Relaxed surfaces of Pd3S2 (R32)

Miller indices refer to the conventional cell with roughly a = 6.2 Å, c = 7.9 Å. A slab's termination, or an adsorbate's site, needn't be the most stable one. Unless it was free, the lattice is the bulk crystal's, which may come from another functional.

A (10-11) slab with H added as an adsorbate (HPd12S8), relaxed in RPBE with the first 10 atoms held:
21
Lattice="4.3789 4.4906 0 -4.6051 4.4906 0 0 0 21.0926" pbc="T T F"
Pd 0.025 1.296 6.022
S 0.845 3.544 6.001
Pd -0.088 5.786 6.022
S 0.732 8.034 6.001
Pd -1.378 3.461 7.018
Pd 3.114 3.461 7.018
S -1.405 5.671 8.087
S 3.087 5.671 8.087
Pd -3.594 4.545 8.282
Pd 0.898 4.545 8.282
S 0.573 3.502 10.38
S 0.678 7.996 10.447
Pd -0.246 1.219 10.453
Pd -0.296 5.778 10.468
Pd -1.555 3.56 11.632
Pd -1.09 7.952 12.001
Pd 0.94 4.326 12.625
S 3.07 5.705 12.671
S -1.145 5.695 12.811
Pd 1.1 1.236 12.944
H 1.113 2.818 13.501
